Relaxed structures from a DFT study of gaseous ZrMe3; name: trimethylzirconium

They can include metastable forms and fragments. An ion may have rearranged or come apart. Learned potentials proposed many of the starting structures.

The neutral form of ZrMe3 (3 C, 9 H and 1 Zr atoms, doublet), relaxed in ωB97X-D3(BJ):
13
pbc="F F F"
Zr -0.148 0.067 -0.493
C -1.983 -0.675 0.496
H -1.87 -1.689 0.922
H -2.784 -0.73 -0.272
H -2.345 -0.008 1.299
C 0.49 2.09 0.137
H -0.106 2.494 0.976
H 0.348 2.776 -0.726
H 1.556 2.142 0.424
C 1.489 -1.414 -0.647
H 1.276 -2.357 -0.11
H 1.617 -1.669 -1.721
H 2.46 -1.03 -0.285

The cation of ZrMe3 (3 C, 9 H and 1 Zr atoms, charge +1, singlet), relaxed in ωB97X-D3(BJ):
13
pbc="F F F"
Zr 0.227 0.278 0.898
C 0.912 1.572 -0.658
H 1.9 2.01 -0.419
H 1.016 0.997 -1.597
H 0.192 2.392 -0.836
C 0.989 -1.63 0.311
H 2.03 -1.546 -0.052
H 0.37 -2.033 -0.512
H 0.958 -2.357 1.145
C -1.864 0.103 0.496
H -2.247 -0.884 0.814
H -2.036 0.203 -0.592
H -2.447 0.895 1.004

The anion of ZrMe3 (3 C, 9 H and 1 Zr atoms, charge -1, singlet), relaxed in ωB97X-D3(BJ):
13
pbc="F F F"
Zr 0.051 -0.02 0.23
C -2.1 -0.686 0.285
H -2.315 -1.613 -0.28
H -2.834 0.084 -0.021
H -2.26 -0.901 1.368
C 0.482 2.186 0.091
H 0.73 2.448 1.147
H -0.383 2.804 -0.218
H 1.348 2.462 -0.54
C 1.608 -1.488 -0.47
H 2.046 -1.848 0.492
H 1.201 -2.367 -1.007
H 2.427 -1.06 -1.077
